Relaxed structures from a DFT study of an adlayer of N(CH3)2 on Ni-terminated δ-Ni2Si(100) (axes b < a < c)

They can include metastable forms and reference structures, such as a clean host or a free molecule. Learned potentials proposed many of the starting structures, and made any amorphous part.

A slab (C2H6NNi48Si24), relaxed in rev-vdW-DF2 with the first 32 atoms held:
81
Lattice="10.2355 0 0 -0.551 10.2207 0 0 0 25" pbc="T T F"
Ni 0.311 1.679 6
Ni 7.85 4.234 6
Ni 5.154 6.789 6
Ni 2.457 9.344 6
Ni 4.737 0.949 6.646
Ni 2.041 3.504 6.646
Ni 9.58 6.059 6.646
Ni 6.883 8.614 6.646
Si 9.008 0.055 6.872
Si 6.311 2.61 6.872
Si 3.615 5.165 6.872
Si 0.918 7.72 6.872
Si 2.542 1.332 7.232
Si -0.155 3.887 7.232
Si 7.384 6.443 7.232
Si 4.687 8.998 7.232
Ni 8.507 2.226 7.459
Ni 5.81 4.782 7.459
Ni 3.114 7.337 7.459
Ni 0.417 9.892 7.459
Ni 6.777 0.401 8.104
Ni 4.081 2.956 8.104
Ni 1.384 5.511 8.104
Ni 8.923 8.067 8.104
Ni 0.762 2.154 8.508
Ni 8.3 4.709 8.508
Ni 5.604 7.264 8.508
Ni 2.907 9.819 8.508
Ni 9.268 0.329 9.154
Ni 6.571 2.884 9.154
Ni 3.874 5.439 9.154
Ni 1.178 7.994 9.154
Si 2.301 3.781 9.341
Si 9.843 6.334 9.342
Si 5.003 1.214 9.372
Si 7.133 8.893 9.372
Si 8.738 2.471 9.785
Si 6.031 5.024 9.789
Si 3.341 7.577 9.789
Si 0.647 10.125 9.789
Ni 2.777 1.58 9.915
Ni 0.086 4.142 9.922
Ni 7.619 6.691 9.915
Ni 4.915 9.238 9.973
Ni 7.193 0.84 10.524
Ni 4.504 3.37 10.532
Ni 9.314 8.512 10.532
Ni 1.838 5.991 10.576
Ni 0.345 1.702 11.041
Ni 7.872 4.269 11.04
Ni 5.178 6.853 11.021
Ni 2.519 9.372 11.021
Ni 4.711 0.905 11.622
Ni 2.002 3.466 11.565
Ni 9.544 6.018 11.565
Ni 6.841 8.585 11.622
Si 2.52 1.311 12.238
Ni 8.478 2.196 12.197
Ni 5.758 4.766 12.189
Si 3.514 5.075 12.24
Si 7.364 6.42 12.238
Si 0.834 7.615 12.24
Ni 0.404 9.839 12.189
Si 6.236 2.565 12.302
Si -0.188 3.853 12.253
Ni 3.06 7.281 12.33
Si 8.416 10.198 12.302
Si 4.697 9.007 12.398
Ni 6.797 0.422 12.883
Ni 4.025 2.925 12.898
Ni 1.306 5.429 12.92
Ni 8.894 8.009 12.898
N 3.956 8.226 13.896
H 5.481 6.767 14.154
H 2.42 9.674 14.153
C 4.8 7.378 14.757
C 3.066 9.026 14.757
H 4.155 6.704 15.345
H 2.426 8.349 15.345
H 5.392 8.004 15.447
H 3.661 9.651 15.446

A slab (C2H6NNi48Si24), relaxed in rev-vdW-DF2 with the first 32 atoms held:
81
Lattice="10.2355 0 0 -0.551 10.2207 0 0 0 25" pbc="T T F"
Ni 0.311 1.679 6
Ni 7.85 4.234 6
Ni 5.154 6.789 6
Ni 2.457 9.344 6
Ni 4.737 0.949 6.646
Ni 2.041 3.504 6.646
Ni 9.58 6.059 6.646
Ni 6.883 8.614 6.646
Si 9.008 0.055 6.872
Si 6.311 2.61 6.872
Si 3.615 5.165 6.872
Si 0.918 7.72 6.872
Si 2.542 1.332 7.232
Si -0.155 3.887 7.232
Si 7.384 6.443 7.232
Si 4.687 8.998 7.232
Ni 8.507 2.226 7.459
Ni 5.81 4.782 7.459
Ni 3.114 7.337 7.459
Ni 0.417 9.892 7.459
Ni 6.777 0.401 8.104
Ni 4.081 2.956 8.104
Ni 1.384 5.511 8.104
Ni 8.923 8.067 8.104
Ni 0.762 2.154 8.508
Ni 8.3 4.709 8.508
Ni 5.604 7.264 8.508
Ni 2.907 9.819 8.508
Ni 9.268 0.329 9.154
Ni 6.571 2.884 9.154
Ni 3.874 5.439 9.154
Ni 1.178 7.994 9.154
Si 4.99 1.224 9.328
Si 2.302 3.772 9.328
Si 9.836 6.337 9.337
Si 7.147 8.885 9.337
Si 8.74 2.457 9.796
Si 6.031 5.014 9.791
Si 3.331 7.582 9.796
Si 0.64 10.128 9.783
Ni 2.774 1.578 9.945
Ni 0.076 4.137 9.897
Ni 7.609 6.68 9.92
Ni 4.924 9.242 9.897
Ni 7.183 0.84 10.531
Ni 1.8 5.94 10.531
Ni 9.324 8.49 10.524
Ni 4.496 3.394 10.566
Ni 7.879 4.26 11.044
Ni 5.178 6.819 11.044
Ni 0.374 1.723 11.077
Ni 2.498 9.41 11.078
Ni 4.702 0.949 11.552
Ni 2.043 3.47 11.552
Ni 9.548 6.031 11.562
Ni 6.857 8.581 11.562
Ni 8.479 2.182 12.216
Si -0.173 3.866 12.203
Ni 5.774 4.743 12.229
Si 7.353 6.41 12.247
Ni 3.071 7.307 12.215
Si 4.667 8.978 12.202
Ni 0.354 9.826 12.176
Si 2.486 1.276 12.338
Si 6.248 2.537 12.252
Si 3.546 5.098 12.251
Si 0.834 7.633 12.298
Si 8.375 10.187 12.298
Ni 6.729 0.354 12.88
Ni 1.34 5.46 12.879
Ni 8.866 8.007 12.901
Ni 4.06 2.934 12.99
N 2.894 1.707 14.1
H 4.333 0.158 14.346
H 1.294 3.088 14.358
C 3.586 0.701 14.935
C 1.857 2.35 14.938
H 1.16 1.589 15.332
H 2.306 10.203 15.348
H 4.099 1.208 15.768
H 2.341 2.863 15.785

A slab (C2H6NNi48Si24), relaxed in rev-vdW-DF2 with the first 32 atoms held:
81
Lattice="10.2355 0 0 -0.551 10.2207 0 0 0 25" pbc="T T F"
Ni 0.311 1.679 6
Ni 7.85 4.234 6
Ni 5.154 6.789 6
Ni 2.457 9.344 6
Ni 4.737 0.949 6.646
Ni 2.041 3.504 6.646
Ni 9.58 6.059 6.646
Ni 6.883 8.614 6.646
Si 9.008 0.055 6.872
Si 6.311 2.61 6.872
Si 3.615 5.165 6.872
Si 0.918 7.72 6.872
Si 2.542 1.332 7.232
Si -0.155 3.887 7.232
Si 7.384 6.443 7.232
Si 4.687 8.998 7.232
Ni 8.507 2.226 7.459
Ni 5.81 4.782 7.459
Ni 3.114 7.337 7.459
Ni 0.417 9.892 7.459
Ni 6.777 0.401 8.104
Ni 4.081 2.956 8.104
Ni 1.384 5.511 8.104
Ni 8.923 8.067 8.104
Ni 0.762 2.154 8.508
Ni 8.3 4.709 8.508
Ni 5.604 7.264 8.508
Ni 2.907 9.819 8.508
Ni 9.268 0.329 9.154
Ni 6.571 2.884 9.154
Ni 3.874 5.439 9.154
Ni 1.178 7.994 9.154
Si 7.128 8.873 9.195
Si 4.988 1.231 9.384
Si 2.303 3.781 9.357
Si 9.848 6.325 9.384
Si 8.73 2.476 9.777
Si 6.034 5.007 9.803
Si 3.326 7.572 9.804
Si 0.654 10.128 9.777
Ni 2.777 1.585 9.94
Ni 0.086 4.136 9.94
Ni 7.62 6.678 9.891
Ni 4.91 9.246 9.891
Ni 4.497 3.385 10.545
Ni 1.79 5.95 10.545
Ni 7.137 0.881 10.571
Ni 9.383 8.452 10.571
Ni 0.383 1.754 11.036
Ni 7.926 4.301 11.022
Ni 2.519 9.424 11.022
Ni 5.136 6.771 11.102
Ni 6.844 8.573 11.356
Ni 4.773 0.881 11.649
Ni 2.05 3.513 11.591
Ni 9.511 6.091 11.649
Si 9.03 0.078 11.778
Ni 8.488 2.238 12.208
Ni 5.829 4.669 12.232
Si 7.318 6.442 12.21
Ni 3 7.349 12.231
Si 4.69 8.931 12.21
Ni 0.43 9.873 12.208
Si 2.556 1.336 12.272
Si -0.151 3.902 12.272
Si 3.587 5.136 12.297
Si 6.259 2.412 12.434
Si 0.723 7.657 12.435
Ni 4.062 2.929 12.917
Ni 1.358 5.491 12.917
Ni 6.998 0.104 12.987
Ni 8.614 8.272 12.987
N 7.478 9.243 14.328
H 9.477 0.556 14.636
H 6.022 7.704 14.557
C 6.646 8.364 15.173
C 8.288 10.1 15.219
H 7.284 7.738 15.824
H 5.985 8.967 15.823
H 8.183 0.488 15.869
H 8.932 9.48 15.869

A slab (C4H12N2Ni48Si24), relaxed in rev-vdW-DF2 with the first 32 atoms held:
90
Lattice="10.2355 0 0 -0.551 10.2207 0 0 0 25" pbc="T T F"
Ni 0.311 1.679 6
Ni 7.85 4.234 6
Ni 5.154 6.789 6
Ni 2.457 9.344 6
Ni 4.737 0.949 6.646
Ni 2.041 3.504 6.646
Ni 9.58 6.059 6.646
Ni 6.883 8.614 6.646
Si 9.008 0.055 6.872
Si 6.311 2.61 6.872
Si 3.615 5.165 6.872
Si 0.918 7.72 6.872
Si 2.542 1.332 7.232
Si -0.155 3.887 7.232
Si 7.384 6.443 7.232
Si 4.687 8.998 7.232
Ni 8.507 2.226 7.459
Ni 5.81 4.782 7.459
Ni 3.114 7.337 7.459
Ni 0.417 9.892 7.459
Ni 6.777 0.401 8.104
Ni 4.081 2.956 8.104
Ni 1.384 5.511 8.104
Ni 8.923 8.067 8.104
Ni 0.762 2.154 8.508
Ni 8.3 4.709 8.508
Ni 5.604 7.264 8.508
Ni 2.907 9.819 8.508
Ni 9.268 0.329 9.154
Ni 6.571 2.884 9.154
Ni 3.874 5.439 9.154
Ni 1.178 7.994 9.154
Si 5.002 1.213 9.321
Si 2.291 3.783 9.321
Si 9.844 6.324 9.32
Si 7.133 8.893 9.32
Si 8.725 2.457 9.785
Si 6.036 5.02 9.802
Si 3.332 7.568 9.785
Si 0.643 10.13 9.802
Ni 2.777 1.58 9.872
Ni 0.069 4.124 9.94
Ni 7.619 6.691 9.871
Ni 4.912 9.235 9.94
Ni 7.176 0.822 10.55
Ni 4.486 3.384 10.525
Ni 1.783 5.933 10.55
Ni 9.328 8.495 10.525
Ni 0.346 1.732 11.075
Ni 7.901 4.272 11.075
Ni 5.189 6.842 11.075
Ni 2.508 9.382 11.075
Ni 4.737 0.908 11.541
Ni 2 3.501 11.541
Ni 9.579 6.019 11.541
Ni 6.843 8.611 11.541
Si 2.525 1.314 12.159
Ni 8.442 2.159 12.191
Ni 5.773 4.742 12.218
Si 7.367 6.425 12.158
Ni 3.049 7.269 12.191
Ni 0.38 9.853 12.218
Si 6.233 2.53 12.272
Si 10.019 3.824 12.331
Si 3.54 5.083 12.271
Si 0.841 7.641 12.271
Si 4.627 8.933 12.33
Si 8.382 10.194 12.27
Ni 4.033 2.906 12.86
Ni 8.876 8.017 12.859
Ni 6.747 0.368 12.988
Ni 1.354 5.48 12.988
N 0.186 4.251 14.098
N 5.032 9.357 14.098
H 3.966 0.495 14.339
H 1.628 2.709 14.34
H 8.812 5.619 14.344
H 6.482 7.823 14.344
C 0.875 3.242 14.93
C 9.381 4.888 14.931
C 5.722 8.35 14.931
C 3.986 9.99 14.929
H 0.145 2.514 15.329
H 8.687 4.124 15.327
H 4.996 7.617 15.325
H 3.296 9.222 15.324
H 5.009 0.295 15.774
H 1.377 3.744 15.773
H 9.858 5.411 15.776
H 6.218 8.854 15.777

A slab (C4H12N2Ni48Si24), relaxed in rev-vdW-DF2 with the first 32 atoms held:
90
Lattice="10.2355 0 0 -0.551 10.2207 0 0 0 25" pbc="T T F"
Ni 0.311 1.679 6
Ni 7.85 4.234 6
Ni 5.154 6.789 6
Ni 2.457 9.344 6
Ni 4.737 0.949 6.646
Ni 2.041 3.504 6.646
Ni 9.58 6.059 6.646
Ni 6.883 8.614 6.646
Si 9.008 0.055 6.872
Si 6.311 2.61 6.872
Si 3.615 5.165 6.872
Si 0.918 7.72 6.872
Si 2.542 1.332 7.232
Si -0.155 3.887 7.232
Si 7.384 6.443 7.232
Si 4.687 8.998 7.232
Ni 8.507 2.226 7.459
Ni 5.81 4.782 7.459
Ni 3.114 7.337 7.459
Ni 0.417 9.892 7.459
Ni 6.777 0.401 8.104
Ni 4.081 2.956 8.104
Ni 1.384 5.511 8.104
Ni 8.923 8.067 8.104
Ni 0.762 2.154 8.508
Ni 8.3 4.709 8.508
Ni 5.604 7.264 8.508
Ni 2.907 9.819 8.508
Ni 9.268 0.329 9.154
Ni 6.571 2.884 9.154
Ni 3.874 5.439 9.154
Ni 1.178 7.994 9.154
Si 5.005 1.215 9.369
Si 2.292 3.786 9.369
Si 9.848 6.326 9.368
Si 7.135 8.896 9.369
Si 8.742 2.475 9.782
Si 6.038 5.022 9.787
Si 3.349 7.585 9.782
Si 0.645 10.132 9.787
Ni 2.779 1.583 9.907
Ni 7.622 6.693 9.907
Ni 0.083 4.138 9.966
Ni 4.925 9.249 9.966
Ni 4.481 3.379 10.523
Ni 9.323 8.489 10.523
Ni 7.235 0.884 10.564
Ni 1.842 5.995 10.564
Ni 0.33 1.727 11.017
Ni 7.897 4.255 11.017
Ni 5.172 6.837 11.017
Ni 2.504 9.365 11.017
Ni 4.698 0.889 11.613
Ni 1.984 3.461 11.613
Ni 9.54 6 11.613
Ni 6.826 8.571 11.613
Si 2.519 1.307 12.223
Si 6.223 2.534 12.243
Ni 5.776 4.746 12.17
Si 3.543 5.072 12.242
Si 7.361 6.418 12.223
Si 0.829 7.644 12.244
Ni 0.383 9.856 12.169
Si 8.385 10.182 12.243
Ni 8.461 2.177 12.316
Ni 3.067 7.288 12.316
Si -0.156 3.886 12.394
Si 4.686 8.996 12.394
Ni 6.763 0.386 12.902
Ni 4.039 2.912 12.893
Ni 1.37 5.496 12.902
Ni 8.881 8.023 12.893
N 9.341 3.106 13.899
N 3.947 8.216 13.899
H 0.628 1.648 14.15
H 7.803 4.55 14.149
H 5.469 6.756 14.149
H 2.413 9.664 14.15
C -0.054 2.255 14.756
C 8.445 3.901 14.756
C 4.788 7.364 14.756
C 3.054 9.012 14.756
H 9.537 1.577 15.34
H 7.801 3.222 15.338
H 4.142 6.686 15.339
H 2.408 8.334 15.338
H 0.539 2.879 15.449
H 5.381 7.986 15.45
H 9.036 4.525 15.45
H 3.645 9.634 15.451

A slab (C4H12N2Ni48Si24), relaxed in rev-vdW-DF2 with the first 32 atoms held:
90
Lattice="10.2355 0 0 -0.551 10.2207 0 0 0 25" pbc="T T F"
Ni 0.311 1.679 6
Ni 7.85 4.234 6
Ni 5.154 6.789 6
Ni 2.457 9.344 6
Ni 4.737 0.949 6.646
Ni 2.041 3.504 6.646
Ni 9.58 6.059 6.646
Ni 6.883 8.614 6.646
Si 9.008 0.055 6.872
Si 6.311 2.61 6.872
Si 3.615 5.165 6.872
Si 0.918 7.72 6.872
Si 2.542 1.332 7.232
Si -0.155 3.887 7.232
Si 7.384 6.443 7.232
Si 4.687 8.998 7.232
Ni 8.507 2.226 7.459
Ni 5.81 4.782 7.459
Ni 3.114 7.337 7.459
Ni 0.417 9.892 7.459
Ni 6.777 0.401 8.104
Ni 4.081 2.956 8.104
Ni 1.384 5.511 8.104
Ni 8.923 8.067 8.104
Ni 0.762 2.154 8.508
Ni 8.3 4.709 8.508
Ni 5.604 7.264 8.508
Ni 2.907 9.819 8.508
Ni 9.268 0.329 9.154
Ni 6.571 2.884 9.154
Ni 3.874 5.439 9.154
Ni 1.178 7.994 9.154
Si 2.296 3.781 9.327
Si 9.843 6.329 9.327
Si 5.006 1.21 9.363
Si 7.129 8.897 9.363
Si 8.737 2.469 9.777
Si 6.04 5.018 9.795
Si 3.335 7.57 9.791
Si 0.641 10.134 9.795
Ni 2.782 1.58 9.89
Ni 0.086 4.142 9.939
Ni 7.618 6.696 9.89
Ni 4.907 9.229 9.966
Ni 7.178 0.824 10.511
Ni 4.495 3.372 10.525
Ni 9.316 8.503 10.525
Ni 1.831 5.983 10.609
Ni 5.175 6.843 11.02
Ni 2.509 9.369 11.02
Ni 0.353 1.73 11.07
Ni 7.9 4.279 11.07
Ni 1.994 3.495 11.548
Ni 9.573 6.012 11.548
Ni 4.714 0.902 11.61
Ni 6.837 8.588 11.61
Si 2.525 1.314 12.19
Ni 8.45 2.167 12.153
Ni 5.766 4.758 12.195
Si 3.529 5.08 12.213
Si 7.367 6.425 12.19
Si 0.838 7.63 12.213
Ni 0.396 9.847 12.195
Si 6.231 2.556 12.319
Si 10.018 3.822 12.333
Ni 3.055 7.275 12.334
Si 8.408 10.192 12.318
Si 4.689 8.999 12.384
Ni 6.786 0.41 12.883
Ni 4.024 2.925 12.878
Ni 8.895 8.009 12.879
Ni 1.331 5.455 13.018
N 3.953 8.223 13.893
N 0.161 4.22 14.111
H 5.476 6.763 14.145
H 2.417 9.669 14.145
H 1.61 2.683 14.355
H 8.792 5.594 14.358
C 4.807 7.385 14.752
C 3.071 9.032 14.752
C 0.841 3.202 14.938
C 9.345 4.848 14.938
H 0.11 2.464 15.313
H 8.641 4.08 15.308
H 4.17 6.72 15.359
H 5.414 8.019 15.424
H 2.438 8.361 15.357
H 3.672 9.669 15.426
H 1.326 3.693 15.798
H 9.81 5.35 15.803

A slab (C4H12N2Ni48Si24), relaxed in rev-vdW-DF2 with the first 32 atoms held:
90
Lattice="10.2355 0 0 -0.551 10.2207 0 0 0 25" pbc="T T F"
Ni 0.311 1.679 6
Ni 7.85 4.234 6
Ni 5.154 6.789 6
Ni 2.457 9.344 6
Ni 4.737 0.949 6.646
Ni 2.041 3.504 6.646
Ni 9.58 6.059 6.646
Ni 6.883 8.614 6.646
Si 9.008 0.055 6.872
Si 6.311 2.61 6.872
Si 3.615 5.165 6.872
Si 0.918 7.72 6.872
Si 2.542 1.332 7.232
Si -0.155 3.887 7.232
Si 7.384 6.443 7.232
Si 4.687 8.998 7.232
Ni 8.507 2.226 7.459
Ni 5.81 4.782 7.459
Ni 3.114 7.337 7.459
Ni 0.417 9.892 7.459
Ni 6.777 0.401 8.104
Ni 4.081 2.956 8.104
Ni 1.384 5.511 8.104
Ni 8.923 8.067 8.104
Ni 0.762 2.154 8.508
Ni 8.3 4.709 8.508
Ni 5.604 7.264 8.508
Ni 2.907 9.819 8.508
Ni 9.268 0.329 9.154
Ni 6.571 2.884 9.154
Ni 3.874 5.439 9.154
Ni 1.178 7.994 9.154
Si 7.132 8.87 9.183
Si 2.304 3.775 9.344
Si 4.981 1.233 9.354
Si 9.846 6.327 9.377
Si 8.736 2.47 9.783
Si 6.028 5.005 9.804
Si 3.316 7.58 9.81
Si 0.656 10.128 9.77
Ni 0.081 4.137 9.916
Ni 7.615 6.668 9.883
Ni 4.912 9.246 9.858
Ni 2.779 1.587 9.964
Ni 1.791 5.934 10.538
Ni 7.13 0.879 10.566
Ni 4.502 3.379 10.57
Ni 9.363 8.443 10.555
Ni 7.911 4.287 11.026
Ni 0.404 1.752 11.073
Ni 5.116 6.769 11.098
Ni 2.525 9.45 11.051
Ni 6.832 8.563 11.335
Ni 4.768 0.911 11.605
Ni 2.068 3.5 11.575
Ni 9.5 6.093 11.637
Si 9.018 0.068 11.771
Ni 8.491 2.226 12.213
Si -0.157 3.903 12.226
Ni 5.81 4.677 12.245
Si 7.303 6.433 12.2
Ni 2.979 7.355 12.239
Si 4.68 8.939 12.158
Ni 0.402 9.834 12.177
Si 3.576 5.144 12.274
Si 2.522 1.295 12.354
Si 6.267 2.433 12.389
Si 0.697 7.644 12.472
Ni 1.347 5.486 12.896
Ni 6.982 0.097 12.963
Ni 4.077 2.944 12.994
Ni 8.585 8.262 12.981
N 2.942 1.704 14.12
H 4.408 0.178 14.334
N 7.422 9.227 14.323
H 1.312 3.043 14.387
H 5.957 7.693 14.521
H 9.417 0.53 14.649
C 3.657 0.701 14.936
C 1.922 2.348 14.974
C 6.582 8.341 15.15
C 8.229 10.07 15.227
H 2.392 10.183 15.346
H 1.268 1.582 15.428
H 4.168 1.206 15.772
H 2.419 2.911 15.78
H 7.21 7.701 15.797
H 5.92 8.939 15.807
H 8.125 0.453 15.883
H 8.872 9.442 15.873

A slab (C6H18N3Ni48Si24), relaxed in rev-vdW-DF2 with the first 32 atoms held:
99
Lattice="10.2355 0 0 -0.551 10.2207 0 0 0 25" pbc="T T F"
Ni 0.311 1.679 6
Ni 7.85 4.234 6
Ni 5.154 6.789 6
Ni 2.457 9.344 6
Ni 4.737 0.949 6.646
Ni 2.041 3.504 6.646
Ni 9.58 6.059 6.646
Ni 6.883 8.614 6.646
Si 9.008 0.055 6.872
Si 6.311 2.61 6.872
Si 3.615 5.165 6.872
Si 0.918 7.72 6.872
Si 2.542 1.332 7.232
Si -0.155 3.887 7.232
Si 7.384 6.443 7.232
Si 4.687 8.998 7.232
Ni 8.507 2.226 7.459
Ni 5.81 4.782 7.459
Ni 3.114 7.337 7.459
Ni 0.417 9.892 7.459
Ni 6.777 0.401 8.104
Ni 4.081 2.956 8.104
Ni 1.384 5.511 8.104
Ni 8.923 8.067 8.104
Ni 0.762 2.154 8.508
Ni 8.3 4.709 8.508
Ni 5.604 7.264 8.508
Ni 2.907 9.819 8.508
Ni 9.268 0.329 9.154
Ni 6.571 2.884 9.154
Ni 3.874 5.439 9.154
Ni 1.178 7.994 9.154
Si 4.989 1.218 9.331
Si 2.296 3.77 9.331
Si 9.841 6.31 9.291
Si 7.12 8.889 9.29
Si 0.667 10.155 9.723
Si 8.737 2.471 9.777
Si 6.046 5.03 9.8
Si 3.345 7.58 9.777
Ni 2.776 1.58 9.922
Ni 7.635 6.707 9.876
Ni 0.074 4.121 9.953
Ni 4.909 9.239 9.953
Ni 7.143 0.857 10.53
Ni 4.496 3.395 10.528
Ni 1.82 5.901 10.53
Ni 9.378 8.547 10.559
Ni 0.358 1.614 11.11
Ni 7.911 4.299 11.073
Ni 5.215 6.854 11.073
Ni 2.389 9.387 11.111
Ni 9.571 6.057 11.517
Ni 6.883 8.606 11.516
Ni 4.714 0.883 11.559
Ni 1.976 3.477 11.559
Si 8.969 0.02 11.968
Si 0.885 7.68 11.967
Si 2.494 1.282 12.233
Ni 8.442 2.192 12.169
Ni 5.783 4.753 12.223
Si 7.393 6.452 12.188
Ni 3.083 7.27 12.168
Si 6.221 2.526 12.26
Si 10.016 3.84 12.342
Si 3.536 5.07 12.26
Si 4.641 8.932 12.34
Ni 0.367 9.84 12.692
Ni 4.024 2.897 12.849
Ni 6.8 0.354 12.934
Ni 1.338 5.532 12.934
Ni 8.935 8.078 12.953
N 0.194 4.338 14.097
N 5.119 9.366 14.095
H 4.069 0.521 14.361
H 1.641 2.799 14.355
H 8.866 5.757 14.374
H 6.611 7.872 14.362
N -0.375 9.055 14.386
H 8.897 0.307 14.669
H 1.193 7.638 14.668
C 0.911 3.365 14.946
C 9.369 4.95 14.921
C 5.784 8.334 14.915
C 4.112 10.031 14.947
H 8.62 4.191 15.213
H 5.062 7.549 15.207
C 0.567 8.333 15.248
C 9.083 9.951 15.248
H 0.191 2.663 15.405
H 3.44 9.279 15.397
H 1.445 3.9 15.749
H 0.066 0.44 15.774
H 5.172 0.36 15.757
H 9.82 5.372 15.834
H 6.188 8.801 15.828
H 1.229 9.044 15.779
H 0.018 7.754 16.016
H 8.545 9.368 16.02

A slab (C6H18N3Ni48Si24), relaxed in rev-vdW-DF2 with the first 32 atoms held:
99
Lattice="10.2355 0 0 -0.551 10.2207 0 0 0 25" pbc="T T F"
Ni 0.311 1.679 6
Ni 7.85 4.234 6
Ni 5.154 6.789 6
Ni 2.457 9.344 6
Ni 4.737 0.949 6.646
Ni 2.041 3.504 6.646
Ni 9.58 6.059 6.646
Ni 6.883 8.614 6.646
Si 9.008 0.055 6.872
Si 6.311 2.61 6.872
Si 3.615 5.165 6.872
Si 0.918 7.72 6.872
Si 2.542 1.332 7.232
Si -0.155 3.887 7.232
Si 7.384 6.443 7.232
Si 4.687 8.998 7.232
Ni 8.507 2.226 7.459
Ni 5.81 4.782 7.459
Ni 3.114 7.337 7.459
Ni 0.417 9.892 7.459
Ni 6.777 0.401 8.104
Ni 4.081 2.956 8.104
Ni 1.384 5.511 8.104
Ni 8.923 8.067 8.104
Ni 0.762 2.154 8.508
Ni 8.3 4.709 8.508
Ni 5.604 7.264 8.508
Ni 2.907 9.819 8.508
Ni 9.268 0.329 9.154
Ni 6.571 2.884 9.154
Ni 3.874 5.439 9.154
Ni 1.178 7.994 9.154
Si 2.29 3.777 9.328
Si 9.84 6.33 9.313
Si 5.004 1.209 9.353
Si 7.134 8.907 9.407
Si 8.741 2.447 9.784
Si 6.047 5.02 9.796
Si 3.347 7.57 9.787
Si 0.621 10.141 9.776
Ni 2.785 1.576 9.887
Ni 0.077 4.15 9.938
Ni 7.614 6.695 9.895
Ni 4.908 9.23 9.974
Ni 7.133 0.852 10.516
Ni 4.492 3.38 10.517
Ni 9.309 8.46 10.549
Ni 1.839 5.968 10.587
Ni 0.391 1.787 11.034
Ni 5.226 6.884 11.022
Ni 2.469 9.368 11.019
Ni 7.905 4.198 11.11
Ni 9.555 6.011 11.531
Ni 4.692 0.88 11.593
Ni 2.005 3.51 11.559
Ni 6.923 8.622 11.671
Si 0.868 7.671 12.084
Ni 0.312 9.908 12.12
Si 2.521 1.317 12.188
Ni 8.526 2.046 12.208
Si 6.284 2.582 12.244
Ni 5.762 4.776 12.177
Si 3.526 5.068 12.212
Si 7.386 6.414 12.198
Si 10.01 3.811 12.334
Ni 3.073 7.27 12.282
Si 4.725 8.956 12.384
Ni 6.72 0.441 12.864
Ni 4.061 2.906 12.863
Si 8.373 10.108 12.884
Ni 1.302 5.499 12.986
Ni 9.001 7.91 12.999
N 3.947 8.165 13.884
N 0.17 4.255 14.105
H 2.534 9.721 14.114
H 5.425 6.664 14.186
H 1.658 2.753 14.344
H 8.76 5.577 14.368
N 8.67 9.244 14.515
C 4.644 7.195 14.745
C 3.076 8.994 14.728
H 0.427 9.919 14.658
H 6.625 8.863 14.777
C 0.897 3.274 14.935
C 9.347 4.852 14.943
H 3.919 6.45 15.115
H 2.349 8.348 15.249
H 8.675 4.064 15.329
C -0.389 9.593 15.318
H 0.19 2.534 15.354
C 7.523 8.996 15.392
H 3.677 9.54 15.48
H 5.091 7.706 15.615
H 1.397 3.795 15.769
H 9.809 5.376 15.798
H -0.045 8.723 15.905
H 10.157 0.194 16.02
H 7.682 8.086 15.999
H 7.363 9.853 16.074

A slab (C6H18N3Ni48Si24), relaxed in rev-vdW-DF2 with the first 32 atoms held:
99
Lattice="10.2355 0 0 -0.551 10.2207 0 0 0 25" pbc="T T F"
Ni 0.311 1.679 6
Ni 7.85 4.234 6
Ni 5.154 6.789 6
Ni 2.457 9.344 6
Ni 4.737 0.949 6.646
Ni 2.041 3.504 6.646
Ni 9.58 6.059 6.646
Ni 6.883 8.614 6.646
Si 9.008 0.055 6.872
Si 6.311 2.61 6.872
Si 3.615 5.165 6.872
Si 0.918 7.72 6.872
Si 2.542 1.332 7.232
Si -0.155 3.887 7.232
Si 7.384 6.443 7.232
Si 4.687 8.998 7.232
Ni 8.507 2.226 7.459
Ni 5.81 4.782 7.459
Ni 3.114 7.337 7.459
Ni 0.417 9.892 7.459
Ni 6.777 0.401 8.104
Ni 4.081 2.956 8.104
Ni 1.384 5.511 8.104
Ni 8.923 8.067 8.104
Ni 0.762 2.154 8.508
Ni 8.3 4.709 8.508
Ni 5.604 7.264 8.508
Ni 2.907 9.819 8.508
Ni 9.268 0.329 9.154
Ni 6.571 2.884 9.154
Ni 3.874 5.439 9.154
Ni 1.178 7.994 9.154
Si 2.29 3.776 9.327
Si 9.84 6.33 9.312
Si 5.004 1.209 9.353
Si 7.134 8.907 9.408
Si 8.741 2.447 9.784
Si 6.047 5.02 9.796
Si 3.347 7.57 9.787
Si 0.621 10.141 9.775
Ni 2.785 1.576 9.886
Ni 0.077 4.15 9.938
Ni 7.614 6.695 9.895
Ni 4.908 9.23 9.974
Ni 7.133 0.852 10.516
Ni 4.493 3.38 10.517
Ni 9.308 8.461 10.549
Ni 1.839 5.968 10.587
Ni 0.39 1.787 11.035
Ni 5.226 6.884 11.022
Ni 2.469 9.367 11.018
Ni 7.904 4.199 11.11
Ni 9.555 6.011 11.531
Ni 4.691 0.881 11.593
Ni 2.005 3.51 11.559
Ni 6.922 8.622 11.671
Si 0.869 7.67 12.083
Ni 0.312 9.907 12.12
Si 2.521 1.318 12.188
Ni 8.524 2.047 12.207
Si 6.283 2.583 12.244
Ni 5.762 4.777 12.178
Si 3.526 5.068 12.213
Si 7.386 6.415 12.198
Si 10.009 3.812 12.333
Ni 3.073 7.27 12.282
Si 4.724 8.957 12.384
Ni 6.72 0.441 12.865
Ni 4.06 2.906 12.863
Si 8.373 10.108 12.882
Ni 1.302 5.498 12.986
Ni 9.002 7.911 12.999
N 3.946 8.166 13.884
N 0.17 4.254 14.104
H 2.531 9.721 14.112
H 5.424 6.665 14.186
H 1.647 2.742 14.34
H 8.767 5.584 14.369
N 8.67 9.246 14.513
C 4.641 7.196 14.745
C 3.074 8.994 14.727
H 0.423 9.932 14.66
H 6.627 8.851 14.772
C 0.892 3.269 14.933
C 9.348 4.853 14.942
H 3.916 6.45 15.114
H 2.346 8.348 15.246
H 8.669 4.067 15.323
C -0.392 9.601 15.318
H 0.181 2.535 15.355
C 7.522 8.993 15.388
H 3.673 9.541 15.479
H 5.088 7.706 15.616
H 1.399 3.788 15.765
H 9.81 5.37 15.801
H -0.045 8.733 15.905
H 10.147 0.2 16.02
H 7.686 8.086 15.998
H 7.355 9.85 16.068
